Relaxed surfaces of CsS3Se3 (P-1)

Miller indices refer to the conventional cell with roughly a = 10.6 Å, b = 6.9 Å, c = 12.1 Å, alpha = 102.7°, beta = 89.1°, gamma = 99.4°. A slab's termination, or an adsorbate's site, needn't be the most stable one. Unless it was free, the lattice is the bulk crystal's, which may come from another functional.

A (10-1) slab (8 Cs, 24 S and 24 Se atoms), relaxed in r2SCAN+rVV10 with the first 24 atoms held:
56
Lattice="6.9321 0 0 -2.5146 15.6073 0 0 0 30.6767" pbc="T T F"
Se 5.576 0.048 12.846
Se 1.021 2.948 12.871
Se 4.626 7.956 12.96
Se 2.181 10.719 12.969
Se 5.724 2.38 13.428
Se 1.02 7.35 13.648
Se 4.34 10.192 13.777
Se -0.363 15.162 13.996
Se 3.179 6.823 14.456
Se 0.735 9.586 14.464
Se 2.299 1.886 14.579
Se 4.339 14.594 14.554
Cs -0.336 4.584 16.098
S 3.079 4.277 16.237
S -0.749 12.15 16.202
S -1.018 8.243 16.816
Cs 2.688 11.58 16.853
S 5.351 1.112 17.106
S 1.665 15.001 17.288
S 0.838 7.598 17.448
S 2.785 3.108 17.885
S -0.557 11.312 18.045
S 5.204 9.594 18.226
S 4.641 2.463 18.517
Cs 1.698 11.158 8.304
S -1.769 11.388 8.342
S 3.337 3.274 8.435
S 0.836 14.954 8.762
Cs -0.17 2.495 9.03
S 0.322 7.774 9.282
S -0.905 6.113 9.404
S 2.712 14.37 9.403
S 4.744 10.018 9.783
S 2.526 0.544 10.24
S 3.562 2.351 10.226
S -0.467 9.243 10.575
Cs 2.715 5.724 10.773
S 2.458 13.237 11.08
S -0.79 5.25 11.244
Cs -1.053 12.858 11.421
Cs -1.573 14.764 18.449
S 0.566 6.458 19.118
S 1.85 14.149 19.118
Cs 3.971 6.125 19.301
Se 1.356 9.101 20.699
Se 3.677 11.954 20.672
Se 3.084 0.856 20.879
Se 0.609 3.559 21.004
Se 1.484 11.392 21.356
Se 6.444 0.169 21.745
Se 2.791 3.085 21.747
Se 4.844 8.638 21.869
Se 4.995 10.931 22.346
Se 2.619 8.101 22.431
Se -0.79 15.201 22.356
Se 6.266 2.366 22.569

A (001) slab (4 Cs, 12 S and 12 Se atoms), relaxed in r2SCAN+rVV10 with the first 7 atoms held:
28
Lattice="6.9321 0 0 -1.7374 10.4534 0 0 0 27.749" pbc="T T F"
Se 2.151 6.488 13.421
Se -0.078 7.282 13.486
S 3.695 1.616 13.686
Se 5.576 5.296 13.8
Cs 0.008 0.539 14.263
S 1.765 10.127 14.258
S 2.524 2.877 14.867
S 2.673 6.995 8.071
S 4.476 7.986 8.124
Cs -0.485 4.901 8.28
S 2.95 5.002 8.375
S 5.285 7.851 10.043
Cs 1.009 10.13 10.758
S 6.183 0.592 10.852
Se 2.309 5.419 11.237
S 4.236 9.084 11.349
Se 1.037 3.436 11.563
Se 5.734 4.195 11.613
S 4.914 5.597 16.543
S 3.204 2.766 16.827
S 5.094 3.602 16.907
Cs 1.419 5.978 16.856
Se 3.002 10.452 17.204
Se 4.395 8.514 17.291
Se -0.326 9.394 17.333
Se 0.225 1.652 19.408
Se 4.991 0.776 19.462
Se -0.174 10.194 19.543

A (101) slab (8 Cs, 24 S and 24 Se atoms), relaxed in r2SCAN+rVV10 with the first 22 atoms held:
56
Lattice="6.9321 0 0 0.9427 15.9341 0 0 0 30.7253" pbc="T T F"
S 5.914 11.931 12.391
Se 3.889 1.058 12.926
Se 1.02 8.678 12.893
S 0.838 12.48 13.108
S 5.917 4.306 13.486
Se 3.179 9.416 13.514
Se 1.659 1.542 13.558
Cs 2.673 5.456 13.896
S 6.11 6.033 14.541
S 7.476 13.974 14.468
Cs 3.959 14.074 14.789
Cs 6.596 10.774 15.936
S 3.503 2.881 16.184
S 3.079 10.875 16.258
Cs 6.94 3.459 16.829
S 3.695 4.609 17.239
Se 1.021 7.372 17.168
Se 7.376 15.433 17.211
S 2.785 12.368 17.617
Se 1.66 0.237 17.833
Se 5.724 7.857 17.799
S 4.641 12.918 18.334
S 4.963 3.621 8.419
Cs 1.53 3.897 8.441
S 6.182 11.669 8.577
Cs 2.68 12.428 9.142
Se 2.165 8.441 9.407
S 6.294 13.485 9.45
Se 2.811 0.363 9.474
S 4.627 5.283 9.542
Se 0.579 0.849 10.06
Se 4.314 9.121 10.084
S 6.377 5.874 10.478
Se 4.114 1.943 10.664
Se 0.714 9.761 10.739
S 5.201 13.496 11.249
S 7.044 4.359 11.726
Se 4.594 8.046 12.196
Se 1.316 15.907 12.321
Se 2.307 8.942 18.405
Se 5.018 0.869 18.53
S 2.568 4.556 18.999
S 5.354 11.353 19.476
Se 2.909 15.088 19.987
Se 5.498 6.971 20.062
S 3.235 3.04 20.247
Se 6.241 15.727 20.641
Se 2.101 8.066 20.665
S 4.986 3.631 21.183
Se 0.515 0.474 21.318
Se 6.801 8.552 21.251
S 4.261 11.364 21.275
Cs 0.943 12.421 21.584
S 4.373 13.18 22.148
Cs 1.15 5.017 22.285
S 4.649 5.294 22.306

A (2-10) slab (12 Cs, 36 S and 36 Se atoms), relaxed in r2SCAN+rVV10 with the first 28 atoms held:
84
Lattice="12.11 0 0 2.8967 15.7462 0 0 0 29.2801" pbc="T T F"
S 3.142 2.166 12.677
Se 6.804 7.406 12.958
Se 11.843 1.006 13.051
Se 9.753 2.171 13.208
S 10.42 9.439 13.307
S 9.198 13.224 13.645
Cs 6.317 0.965 13.692
Se 7.433 9.593 13.663
Se 14.116 14.57 13.714
Cs 13.909 10.179 13.974
S 3.782 3.486 14.086
S 13.12 6.383 14.248
Se 5.332 10.585 14.292
S 10.941 12.478 14.497
S 12.764 4.421 14.783
Se 6.263 6.315 14.988
S 10.584 10.517 15.032
S 7.813 13.414 15.194
Cs 9.796 6.721 15.306
Cs 2.381 0.189 15.589
Se 9.589 2.33 15.567
S 2.397 3.675 15.636
Se 4.162 7.307 15.617
S 13.285 7.461 15.973
Se 13.952 14.729 16.072
Se 8.965 0.148 16.229
Se 4.791 9.494 16.322
S 8.453 14.734 16.603
S 4.8 7.929 8.126
S 4.568 5.922 8.333
Se 8.091 12.776 8.525
Se 1.705 6.132 8.592
Se 11.572 7.211 8.679
S 11.559 14.608 8.88
Se 1.114 3.926 9.144
S 7.762 2.792 9.211
Cs 2.979 15.13 9.337
Cs 7.846 6.34 9.438
Se 8.752 14.854 9.421
S 2.135 11.099 9.775
S 9.467 1.891 10.014
S 4.675 8.869 9.97
Se 6.524 15.685 10.035
S 2.635 9.195 10.367
Se 7.521 11.49 10.398
S 11.874 15.702 10.555
S 6.357 2.938 10.719
Cs 11.017 11.839 10.823
Se 11.276 7.332 10.994
Se 5.314 12.3 11.012
S 2.363 12.4 11.341
Se 12.777 3.962 11.465
Se 10.658 5.128 11.594
Cs 3.766 5.796 11.681
Se 5.875 14.431 11.906
S 7.011 4.176 12.201
S 4.584 12.724 17.079
Se 5.72 2.468 17.374
Cs 7.829 11.103 17.599
Se 13.047 11.771 17.686
Se 10.928 12.938 17.815
S 9.232 4.499 17.939
Se 6.281 4.6 18.268
Se 12.429 9.568 18.286
Cs 12.688 5.061 18.457
S 5.237 13.961 18.561
S 11.83 1.197 18.725
Se 4.073 5.409 18.882
S 8.96 7.705 18.913
Se 5.071 1.214 19.245
S 6.919 8.031 19.31
S 14.238 15.008 19.266
S 9.46 5.801 19.505
Cs 3.748 10.56 19.842
Cs 8.616 1.77 19.943
Se 2.843 2.045 19.859
Se 10.48 12.974 20.136
S 3.832 14.107 20.069
S 12.146 2.292 20.4
Se 12.133 9.689 20.601
Se 9.89 10.768 20.688
Se 3.503 4.124 20.755
S 7.027 10.977 20.947
S 6.794 8.971 21.154

A (11-1) slab (12 Cs, 36 S and 36 Se atoms), relaxed in r2SCAN+rVV10:
84
Lattice="12.5518 0 0 3.1421 13.2122 0 0 0 31.3297" pbc="T T F"
S 2.35 5.515 8.13
S 10.781 12.606 8.876
Se 6.586 6.69 8.996
Cs 7.2 12.924 8.996
S 2.232 3.747 9.094
Se 8.356 5.175 9.194
Se 11.24 1.537 9.272
Se 13.816 12.438 9.253
Se 3.53 11.492 9.381
S 10.783 9.322 9.571
S 12.86 9.396 9.63
Cs 12.031 5.7 10.035
Se 7.383 8.647 10.053
S 10.164 11.205 10.199
Cs 3.519 7.556 10.672
S 5.61 2.257 10.823
S 2.691 3.956 11.094
S 4.786 4.091 11.331
Se 1.65 0.999 11.525
Se 12.002 1.965 11.454
Se 8.528 4.649 11.509
S 13.447 9.689 11.584
Se 4.187 11.919 11.592
Cs 8.615 0.425 12.059
S 5.072 0.784 12.133
Se 7.386 8.071 12.34
Se 9.377 6.667 12.426
S 13.108 7.974 12.647
S 4.868 9.328 13.324
Se 10.79 9.41 13.855
S 9.829 3.212 14.044
Se 8.835 10.833 13.957
Cs 6.241 3.274 14.347
S 4.475 7.604 14.34
Se 1.314 5.393 14.392
Se 13.191 3.125 14.532
Se 2.777 2.068 14.707
S 12.017 0.134 15.079
S 9.955 0.063 15.263
Cs 14.453 9.705 15.346
Se 9.516 12.678 15.267
S 9.308 2.024 15.608
S 7.94 5.956 15.722
Cs 5.938 11.488 15.984
S 7.293 7.917 16.066
Se 10.875 8.514 16.062
S 5.232 7.846 16.251
Se 1.92 5.912 16.623
Se 4.058 4.856 16.797
Se 3.382 2.588 16.938
S 0.222 0.377 16.99
Cs 11.008 4.707 16.982
S 7.419 4.768 17.286
Se 11.556 10.36 17.373
Se 9.601 11.783 17.474
S 2.971 11.864 18.005
S 4.141 0.007 18.683
Se 7.871 1.314 18.903
Se 13.005 13.121 18.99
S 12.176 7.197 19.197
Cs 8.634 7.555 19.271
Se 3.651 9.274 19.738
S 6.943 11.503 19.745
Se 8.721 3.331 19.821
Se 3.046 6.981 19.804
Se 5.247 6.015 19.875
S 12.462 3.89 19.999
S 2.006 4.025 20.236
S 11.638 5.724 20.507
Cs 1.177 0.425 20.658
S 10.226 9.987 21.131
Cs 5.217 2.28 21.295
Se 13.007 12.546 21.277
S 7.531 11.797 21.7
S 9.607 11.87 21.759
Se 4.309 9.701 21.948
Se 8.893 2.805 22.135
Se 6.008 6.443 22.057
Se 6.575 8.755 22.076
S 2.465 4.233 22.235
Se 10.662 1.29 22.333
Cs 13.19 8.269 22.334
S 9.61 8.587 22.454
S 2.346 2.465 23.199

A (-111) slab (12 Cs, 36 S and 36 Se atoms), relaxed in r2SCAN+rVV10 with the first 34 atoms held:
84
Lattice="11.673 0 0 -4.4984 14.5475 0 0 0 31.2731" pbc="T T F"
Se 9.422 3.499 12.673
Cs 2.726 4.064 12.742
Cs 7.661 11.292 13.006
Cs 8.102 6.882 13.228
Cs 1.363 14.11 13.492
Se 10.839 0.127 13.562
S 6.19 2.991 14.144
Se 1.82 7.14 14.311
S -0.799 11.074 14.344
Se 0.05 2.004 14.765
S -1.407 9.175 14.96
Se 5.073 8.833 15.093
Se 2.725 9.24 15.065
S 7.822 2.315 15.211
S 4.52 2.472 15.196
S -1.267 5.313 15.417
Se 5.308 13.529 15.36
Se 1.867 1.018 15.913
S 8.441 9.234 15.856
S 2.654 12.076 16.077
S -0.647 12.233 16.062
Se 4.449 5.308 16.208
Se 2.102 5.715 16.18
S 8.582 5.373 16.313
Se 7.125 12.543 16.508
S 7.974 3.474 16.929
Se 5.354 7.407 16.962
S 0.985 11.556 17.129
Se -3.665 14.42 17.711
Cs 5.811 0.437 17.781
Cs -0.927 7.666 18.045
Cs -0.486 3.255 18.267
Cs 4.448 10.484 18.531
Se -2.247 11.048 18.6
Cs 2.471 3.094 8.47
Se 8.103 3.977 8.576
S 3.096 6.627 8.658
Cs 4.461 10.236 8.759
S 0.145 0.24 9.285
S 4.884 5.798 9.354
Se -1.048 10.395 9.355
Se 9.017 5.768 9.775
S 1.584 6.119 9.908
S 6.913 12.873 9.914
Se -0.459 12.543 10.146
Se 6.851 2.826 10.209
Se 1.932 12.427 10.254
S 7.236 8.936 10.426
S 4.025 1.159 10.887
S 0.664 1.365 11.007
Se -0.988 4.649 11.027
S 5.202 12.794 11.006
Se 1.647 8.749 11.191
Se -0.704 8.99 11.195
S 5.151 6.399 11.312
Se 8.551 1.686 11.372
S 5.512 8.451 11.385
S 2.339 0.602 11.904
Se 2.319 10.932 12.055
Se 4.856 3.615 19.218
S 4.836 13.945 19.369
S 1.662 6.097 19.888
Se -1.377 12.862 19.901
S 2.024 8.149 19.961
Se 7.879 5.557 20.078
Se 5.528 5.798 20.082
Se 8.163 9.899 20.246
S 1.972 1.754 20.268
S 6.511 13.182 20.267
S 3.149 13.389 20.386
S -0.061 5.612 20.847
Se 5.243 2.121 21.019
Se 7.634 2.004 21.127
Se 0.324 11.721 21.064
S 0.261 1.674 21.359
S 5.591 8.428 21.365
Se -1.842 8.78 21.498
Se 8.223 4.153 21.918
S 2.29 8.749 21.919
S 7.029 14.308 21.988
Cs 2.713 4.312 22.514
S 4.079 7.92 22.615
Se -0.929 10.571 22.697
Cs 4.703 11.453 22.803

A (-111) slab (16 Cs, 48 S and 48 Se atoms), relaxed in r2SCAN+rVV10 with the first 36 atoms held:
112
Lattice="11.673 0 0 -4.4984 14.5475 0 0 0 36.3115" pbc="T T F"
S 7.822 2.315 15.211
S 4.52 2.472 15.196
S -1.267 5.313 15.417
Se 5.308 13.529 15.36
Se 1.867 1.018 15.913
S 8.441 9.234 15.856
S 2.654 12.076 16.077
S -0.647 12.233 16.062
Se 4.449 5.308 16.208
Se 2.102 5.715 16.18
S 8.582 5.373 16.313
Se 7.125 12.543 16.508
S 7.974 3.474 16.929
Se 5.354 7.407 16.962
S 0.985 11.556 17.129
Se -3.665 14.42 17.711
Cs 5.811 0.437 17.781
Cs -0.927 7.666 18.045
Cs -0.486 3.255 18.267
Cs 4.448 10.484 18.531
Se -2.247 11.048 18.6
S 4.776 13.912 19.182
Se 4.905 3.514 19.35
S 2.286 7.447 19.382
Se -1.364 12.925 19.803
S 1.678 5.548 19.999
Se 8.157 5.206 20.132
Se 5.81 5.613 20.103
S 6.408 13.236 20.249
S 3.107 13.393 20.235
Se 8.393 9.903 20.399
S 1.818 1.687 20.455
S -0.147 5.608 20.895
Se 0.453 11.939 20.951
S 5.739 8.449 21.115
S 2.438 8.606 21.101
Cs 2.366 3.115 8.409
S 3 6.655 8.525
Se 8.138 4.121 8.698
Cs 4.453 10.215 8.769
S 4.84 5.797 9.076
S 0.084 0.248 9.247
Se -1.064 10.345 9.423
Se 9.104 5.864 9.924
S 1.591 6.14 9.883
S 6.866 12.877 9.878
Se -0.461 12.501 10.173
Se 6.908 2.919 10.312
Se 1.934 12.402 10.264
S 7.153 8.888 10.479
S 3.998 1.201 10.808
S 0.629 1.354 10.972
S 5.183 12.798 11.009
Se -0.897 4.691 11.122
S 5.143 6.235 11.069
Se 1.691 8.74 11.205
S 5.415 8.275 11.338
Se -0.661 8.957 11.266
Se 8.609 1.755 11.442
S 2.327 0.59 11.822
Se 2.343 10.931 12.08
Cs 2.701 4.023 12.695
Se 9.516 3.549 12.776
Cs 7.702 11.308 12.951
Cs 7.904 6.814 13.314
Cs 1.273 14.153 13.433
Se 10.827 0.118 13.549
S 6.191 3 14.147
Se 1.884 7.13 14.288
S -0.79 11.058 14.352
Se 0.062 1.997 14.745
S -1.412 9.159 14.959
Se 5.074 8.877 15.133
Se 2.724 9.254 15.078
Se 7.535 1.667 21.233
Se 5.185 2.044 21.179
S -0.002 1.762 21.352
Se -1.475 8.924 21.567
Se 8.375 3.791 22.024
S 6.551 14.41 21.96
S 4.068 7.921 22.164
Se -0.567 10.803 22.762
Cs 4.488 11.315 22.879
Cs 2.356 4.107 22.998
Cs -1.941 14.161 23.361
Se 0.743 7.372 23.535
Cs 7.559 6.898 23.617
Se 3.418 14.538 24.231
S 7.932 10.331 24.489
Se 1.65 9.166 24.869
Se 10.92 1.964 25.046
S 4.845 2.646 24.973
Se 8.569 2.181 25.106
S 5.117 4.686 25.243
Se -0.517 6.23 25.189
S -2.043 9.567 25.34
S 0.578 12.67 25.302
S 6.262 9.72 25.503
S 3.107 2.033 25.833
Se 3.351 8.002 26
Se 3.827 13.067 26.048
Se 6.222 12.968 26.139
S 8.669 4.781 26.429
Se 1.156 5.057 26.388
S -1.105 12.591 26.434
Se 11.323 0.576 26.888
S -1.498 10.673 27.065
S 5.42 5.124 27.235
Cs 5.806 0.706 27.542
Se 2.122 6.8 27.614
S 7.26 4.266 27.787
Cs 7.894 7.806 27.903

A (010) slab (8 Cs, 24 S and 24 Se atoms), relaxed in r2SCAN+rVV10 with the first 20 atoms held:
56
Lattice="10.5968 0 0 0.1962 12.1084 0 0 0 30.9948" pbc="T T F"
Se 1.141 1.421 12.817
Se 9.063 11.321 13.033
Cs 0.727 8.012 13.192
Se 3.401 5.08 14.035
Se 7.392 7.028 14.016
Cs 10.066 4.096 14.858
Se 1.73 0.787 15.018
Se 9.652 10.688 15.234
Se 5.15 4.422 15.513
S 6.75 1.245 15.568
S 4.719 1.442 15.572
Cs 5.817 10.046 15.844
Se 6.244 6.506 16.019
Se 10.242 0.657 16.137
S 2.62 7.966 16.12
S 9.897 7.274 16.415
S 1.184 6.604 16.784
S 2.323 9.714 17.205
S 7.334 0.879 17.513
S 8.472 3.988 17.935
Cs 0.479 5.406 8.447
S 6.22 1.742 8.683
S 8.156 2.329 8.714
S 3.436 9.499 9.171
Cs 7.997 10.916 9.46
S 0.179 8.686 9.747
S 2.133 8.161 10.012
S 3.444 11.229 10.376
S 8.936 2.208 10.621
S 9.542 5.425 11.412
S 0.896 4.912 11.717
S 8.305 3.789 11.83
Se 0.552 11.473 11.89
Cs 5.18 1.95 12.089
Se 4.566 5.556 12.055
S 4.015 10.758 12.281
S 6.054 10.586 12.395
Se 5.64 7.66 12.531
S 10.376 3.318 18.162
Se 3.331 3.91 18.323
Se 9.991 9.802 18.393
S 7.106 2.6 18.662
Se 4.295 6.147 18.87
Cs 4.022 0.437 19.033
S 2.796 9.287 19.187
Se 7.763 9.622 19.195
S 4.77 8.857 19.25
Se 10.631 11.907 19.412
Cs 10.44 6.419 19.899
Se 2.066 3.41 20.268
Se 5.962 5.489 20.376
Se 8.009 9.022 21.462
Se 0.362 11.202 21.624
Se 3.781 2.983 21.904
Se 4.721 5.081 22.323
Se 8.764 11.018 22.419

A (010) slab (12 Cs, 36 S and 36 Se atoms), relaxed in r2SCAN+rVV10 with the first 20 atoms held:
84
Lattice="10.5968 0 0 0.1962 12.1084 0 0 0 37.6629" pbc="T T F"
Se 10.242 0.657 16.137
S 9.897 7.274 16.415
S 1.184 6.604 16.784
S 2.323 9.714 17.205
S 7.334 0.879 17.513
S 8.472 3.988 17.935
S 10.356 3.318 18.304
S 7.036 2.626 18.598
Se 10.011 9.936 18.582
Se 3.412 4.086 18.7
Cs 3.84 0.546 18.875
S 4.938 9.151 19.147
Se 4.506 6.17 19.206
S 2.907 9.348 19.151
Se 0.201 12.013 19.485
Se 7.927 9.805 19.701
Cs 10.187 6.496 19.861
Se 2.264 3.564 20.703
Se 6.256 5.513 20.684
Cs 8.929 2.58 21.526
Cs 0.3 5.385 8.491
S 6.27 1.814 8.625
S 8.204 2.397 8.734
S 3.347 9.504 9.07
Cs 8.033 10.98 9.416
S 10.715 8.703 9.765
S 2.077 8.158 9.943
S 3.393 11.214 10.308
S 8.9 2.289 10.679
S 9.448 5.514 11.487
S 8.199 3.861 11.849
S 0.797 4.98 11.769
Se 0.51 11.502 11.879
Cs 5.175 1.871 12.026
Se 4.407 5.433 12.214
S 3.994 10.702 12.192
S 6.03 10.497 12.285
Se 5.507 7.522 12.608
Se 1.092 1.454 12.806
Se 9.047 11.319 13.062
Cs 0.823 8.108 13.2
Se 7.278 6.914 14.086
Se 3.319 4.948 14.243
Cs 9.95 4.102 14.854
Se 1.715 0.792 14.986
Se 9.659 10.674 15.25
S 4.734 1.412 15.516
S 6.767 1.239 15.56
Se 5.116 4.335 15.661
Cs 5.787 10.028 15.742
Se 6.165 6.476 16.125
S 2.63 7.961 16.135
Se 0.816 11.386 21.676
Se 8.521 9.179 21.898
Se 4.024 2.877 22.152
S 5.867 11.906 22.369
S 3.824 11.996 22.372
Cs 4.719 8.543 22.532
Se 5.107 4.964 22.68
S 1.518 6.674 22.745
Se 9.335 11.256 22.812
S 8.846 5.733 23.141
S 0.189 5.183 23.375
S 1.18 8.356 23.901
S 6.542 11.468 24.266
S 9.431 1.769 24.821
S 7.516 2.439 24.755
Se 2.27 2.331 25.029
Se 8.858 8.266 25.083
S 6.195 1.028 25.509
Se 3.125 4.613 25.525
Cs 3.291 10.999 25.849
S 3.631 7.335 25.884
S 1.677 7.837 25.864
Se 6.64 8.032 25.894
Se 9.483 10.355 26.137
Cs 9.638 4.923 26.567
Se 1.008 1.804 26.969
Se 4.826 4.045 27.037
Se 6.92 7.36 28.138
Se 9.833 9.596 28.326
Se 2.746 1.477 28.624
Se 3.607 3.621 28.986
Se 7.65 9.345 29.139

A (10-2) slab (8 Cs, 24 S and 24 Se atoms), relaxed in r2SCAN+rVV10 with the first 28 atoms held:
56
Lattice="6.9321 0 0 -0.7771 23.7961 0 0 0 30.2133" pbc="T T F"
Se 1.02 4.325 12.588
S 1.181 15.677 12.865
Se 2.181 7.729 13.067
Se 3.179 3.56 13.174
S 3.403 19.408 13.377
Se 4.34 6.963 13.654
S 4.574 21.088 13.777
S 3.079 0.566 14.009
Cs 6.596 0.902 13.979
Se 0.735 6.163 14.101
Cs 0.158 18.759 14.412
Se 3.061 12.426 14.592
S 3.595 18.005 14.837
S 2.008 22.713 15.174
Se -0.363 11.578 15.513
Se 5.439 15.152 15.579
S 3.864 21.894 15.556
Se 4.339 10.857 15.85
S 5.914 4.115 15.872
Se 3.209 14.431 15.916
S 0.838 3.296 16.254
S 6.183 8.004 16.591
Se -0.215 13.583 16.837
Cs 2.688 7.25 17.016
Se 2.111 19.846 17.327
Cs 3.959 1.311 17.449
S 0.544 1.647 17.42
S 5.204 4.921 17.652
S 6.205 4.222 8.459
S 0.454 5.878 8.809
Cs 1.808 9.561 8.84
S 5.289 9.759 8.809
Cs 2.77 3.31 9.444
S 4.866 8.017 9.772
S 6.202 2.936 10.034
S 6.555 7.045 10.378
S 0.821 13.227 10.566
S 2.664 12.346 10.885
S 0.913 17.104 11.45
Cs 4.359 16.187 11.807
Se 4.634 5.125 12.144
S 2.374 10.712 12.078
Cs 5.795 10.368 12.232
S 0.117 13.943 12.377
Se 5.469 18.926 17.846
S 6.316 6.639 18.077
Se 0.733 18.154 18.251
Se -0.346 22.33 18.385
Se 1.839 21.617 18.9
Se 5.298 20.668 19.421
Se 1.267 3.416 19.775
Se 4.773 2.575 20.735
Se 3.622 6.064 20.699
Se 2.531 1.895 21.065
Se 1.429 5.372 21.177
Se 4.919 4.574 21.952

A (012) slab (12 Cs, 36 S and 36 Se atoms), relaxed in r2SCAN+rVV10 with the first 32 atoms held:
84
Lattice="10.5968 0 0 2.4694 20.1764 0 0 0 28.4266" pbc="T T F"
S 5.18 14.717 12.233
Se 12.284 15.534 12.195
Se 12.712 19.274 12.23
S 9.219 20.091 12.192
S 4.719 0.06 12.325
Se 4.549 5.522 12.419
S 2.321 8.678 12.645
S 11.033 9.424 12.811
Se 10.2 14.696 12.948
S 3.757 10.138 13.048
S 9.803 18.53 13.41
Cs 10.066 2.523 13.544
Se 3.401 3.806 13.577
Se 5.643 6.751 14.176
Cs 6.953 11.882 14.215
Se 10.789 12.766 14.181
Se 2.474 16.496 14.246
Cs 6.309 17.381 14.212
Se 5.15 2.335 14.251
Se 7.392 5.281 14.85
Cs 11.324 6.563 14.883
S 3.459 10.732 15.017
S 9.506 19.125 15.379
Se 3.063 14.566 15.479
S 12.826 19.838 15.615
S 8.472 0.409 15.782
Se 6.244 3.565 16.008
S 6.074 9.026 16.102
S 4.043 9.172 16.235
Se 11.148 9.989 16.197
Se 11.575 13.728 16.232
S 8.083 14.546 16.193
S 7.885 5.426 8.052
Se 0.447 0.884 8.266
S 5.946 5.809 8.441
Se 5.752 10.694 8.551
S 3.103 14.486 8.717
Se 11.45 20.166 8.908
S 4.505 15.941 9.061
S 8.537 3.779 9.164
S 11.814 15.074 9.189
Cs 10.332 7.952 9.628
Se 4.74 8.994 9.799
Se 12.058 18.258 10.148
Cs 5.017 2.813 10.188
Se 6.652 12.147 10.219
Cs 8.444 17.096 10.216
Se 1.133 1.89 10.278
Se 6.511 7.564 10.35
Cs 1.884 12.135 10.946
Se 8.511 10.868 11.005
S 8.182 4.152 11.149
S 4.581 16.347 11.124
S 0.822 5.217 11.59
Se 4.207 20.158 11.567
S 9.46 5.67 11.856
S 7.208 14.53 12.082
Se 7.55 9.069 12.182
Se 3.243 0.017 16.245
S 6.055 14.733 16.345
S 1.333 3.417 16.571
S 9.971 3.869 16.837
Se 9.055 9.104 16.859
S 2.611 4.934 17.278
S 8.681 12.916 17.302
Se 4.752 18.394 17.422
Cs 11.378 17.128 17.481
Se 4.282 1.523 18.077
Se 9.66 7.196 18.149
Cs 5.776 6.273 18.239
Cs 4.818 12.166 18.211
Se 6.611 17.116 18.208
Se 11.801 11.004 18.279
Se 6.053 0.092 18.628
Cs 0.461 1.134 18.798
S 12.045 14.189 19.237
S 2.256 5.307 19.263
S 8.758 13.321 19.366
Se 1.812 9.096 19.518
S 10.159 14.776 19.71
Se 7.511 18.569 19.876
S 4.847 3.277 19.986
Se 10.346 8.203 20.16
S 2.908 3.66 20.375

A (10-1) slab (8 Cs, 24 S and 24 Se atoms), relaxed in r2SCAN+rVV10 with the first 34 atoms held:
56
Lattice="6.9321 0 0 -2.5146 15.6073 0 0 0 33.8146" pbc="T T F"
S 5.351 1.112 12.336
S 1.665 15.001 12.518
S 0.838 7.598 12.678
S 2.785 3.108 13.114
S -0.557 11.312 13.275
S 5.204 9.594 13.456
S 4.641 2.463 13.747
Cs -1.579 14.733 13.709
S 0.544 6.429 14.325
S 1.858 14.163 14.361
Cs 3.959 6.122 14.464
Se 1.324 8.82 15.984
Se 3.701 11.719 16.009
Se 2.888 1.12 16.098
Se 0.444 3.883 16.107
Se 1.472 11.151 16.566
Se 6.215 0.513 16.786
Se 2.603 3.356 16.915
Se 4.831 8.326 17.134
Se 5.929 2.75 17.602
Se -1.073 15.594 17.594
Se 2.602 7.758 17.692
Se 4.979 10.657 17.716
Cs 2.344 13.355 19.236
S 4.445 5.313 19.34
S -1.173 13.048 19.375
S 4.177 1.406 19.954
Cs 0.95 4.743 19.991
S 1.099 9.883 20.244
S -0.072 8.165 20.426
S 6.033 0.761 20.586
S -1.467 11.879 21.022
S 4.638 4.476 21.183
S 3.467 2.758 21.364
Se 4.283 8.23 8.02
Se 1.919 11.031 8.238
Se 0.816 7.571 8.855
Se 4.115 10.42 8.857
Se 2.991 7.076 9.602
Se 0.527 9.807 9.72
Cs -0.363 4.591 11.256
S -0.774 12.144 11.434
S 3.063 4.35 11.518
S -1.02 8.249 12.044
Cs 2.665 11.527 12.137
Cs 3.681 7.945 21.731
S 0.373 11.217 21.671
S 0.171 7.306 22.249
S 3.233 15.183 22.219
Cs -0.305 14.989 22.282
Se 6.52 2.15 23.832
Se 1.92 4.984 23.754
Se -0.27 4.45 24.462
Se 3.084 1.667 24.997
Se 3.236 3.965 25.437
Se 0.851 1.16 25.568

A (100) slab (4 Cs, 12 S and 12 Se atoms), relaxed in r2SCAN+rVV10 with the first 13 atoms held:
28
Lattice="6.9321 0 0 2.6801 11.8097 0 0 0 29.1015" pbc="T T F"
S 5.09 1.63 12.164
Se 5.724 6.873 12.673
Cs 6.596 10.297 13.18
S 3.079 10.162 13.489
Se 5.576 4.751 13.801
Se 2.299 7.276 13.857
S 4.796 1.865 14.17
Cs 1.279 1.731 14.479
Se 2.151 5.155 14.986
S 2.785 10.398 15.495
Se 6.854 5.107 15.78
S 5.351 8.394 16.253
S 4.641 10.342 16.396
S 3.15 4.411 8.309
Cs 6.586 4.178 9.271
S 3.345 4.873 10.258
S 3.26 1.609 11.209
S 2.373 3.476 11.462
Se 7.962 6.842 11.92
Se 4.823 1.28 17.375
S 4.237 7.251 17.614
Se 7.008 1.329 18.236
Cs 7.848 7.792 18.625
Se 3.022 10.855 19.063
Se 3.529 1.402 19.324
S 4.359 8.064 19.458
Se 6.358 10.985 20.072
Se 8.539 10.903 20.97
